Relaxed structures from a DFT study of Si on Ru's site in Ru (P63/mmc)

They can include metastable forms and reference structures, such as a clean host or a free molecule. Learned potentials proposed many of the starting structures, and made any amorphous part.

A periodic cell (Ru95Si), relaxed in PBEsol:
96
Lattice="10.764 0 0 -5.382 9.3219 0 0 0 12.7418" pbc="T T T"
Si 0.003 1.555 1.058
Ru 2.707 1.564 1.057
Ru 5.386 1.553 1.057
Ru 8.064 1.564 1.057
Ru -1.356 3.892 1.057
Ru 1.363 3.891 1.057
Ru 4.039 3.885 1.057
Ru 6.732 3.885 1.057
Ru -2.686 6.217 1.057
Ru 0.004 6.217 1.057
Ru 2.693 6.217 1.056
Ru 5.386 6.217 1.057
Ru -4.035 8.531 1.057
Ru -1.341 8.546 1.056
Ru 1.348 8.546 1.057
Ru 4.042 8.531 1.056
Ru 1.344 0.781 3.185
Ru 4.04 0.78 3.183
Ru 6.732 0.78 3.182
Ru 9.427 0.781 3.186
Ru 0.004 3.103 3.186
Ru 2.698 3.11 3.184
Ru 5.386 3.109 3.184
Ru 8.074 3.11 3.184
Ru -1.343 5.438 3.182
Ru 1.351 5.438 3.183
Ru 4.04 5.439 3.184
Ru 6.731 5.439 3.184
Ru -2.689 7.769 3.182
Ru 0.004 7.77 3.182
Ru 2.696 7.769 3.182
Ru 5.386 7.766 3.184
Ru 0.004 1.555 5.293
Ru 2.696 1.554 5.304
Ru 5.386 1.554 5.305
Ru 8.075 1.554 5.304
Ru -1.342 3.887 5.304
Ru 1.349 3.888 5.304
Ru 4.037 3.884 5.303
Ru 6.734 3.884 5.303
Ru -2.687 6.216 5.305
Ru 0.004 6.216 5.305
Ru 2.694 6.216 5.305
Ru 5.386 6.219 5.303
Ru -4.031 8.546 5.304
Ru -1.342 8.546 5.304
Ru 1.349 8.546 5.305
Ru 4.038 8.546 5.304
Ru 1.346 0.779 7.428
Ru 4.04 0.782 7.428
Ru 6.731 0.782 7.427
Ru 9.425 0.78 7.428
Ru 0.004 3.106 7.428
Ru 2.692 3.107 7.428
Ru 5.386 3.109 7.428
Ru 8.079 3.107 7.428
Ru -1.345 5.438 7.427
Ru 1.352 5.438 7.428
Ru 4.041 5.439 7.427
Ru 6.73 5.439 7.428
Ru -2.69 7.767 7.428
Ru 0.004 7.769 7.427
Ru 2.697 7.767 7.428
Ru 5.386 7.772 7.428
Ru 5.386 1.554 9.55
Ru -2.687 6.216 9.55
Ru 2.694 6.216 9.55
Ru 0.003 1.555 9.562
Ru 2.696 1.554 9.552
Ru 8.075 1.554 9.552
Ru -1.342 3.888 9.551
Ru 1.349 3.887 9.551
Ru 4.037 3.884 9.552
Ru 6.734 3.884 9.552
Ru 0.004 6.216 9.551
Ru 5.386 6.219 9.552
Ru -4.031 8.546 9.552
Ru -1.342 8.546 9.551
Ru 1.349 8.546 9.551
Ru 4.038 8.546 9.551
Ru 1.344 0.781 11.67
Ru 4.04 0.78 11.673
Ru 6.731 0.78 11.673
Ru 9.427 0.781 11.67
Ru 0.003 3.103 11.67
Ru 2.698 3.11 11.672
Ru 5.386 3.109 11.671
Ru 8.073 3.11 11.672
Ru -1.344 5.438 11.673
Ru 1.35 5.438 11.673
Ru 4.04 5.439 11.671
Ru 6.731 5.439 11.671
Ru -2.689 7.769 11.673
Ru 0.004 7.769 11.673
Ru 2.696 7.769 11.673
Ru 5.385 7.766 11.672
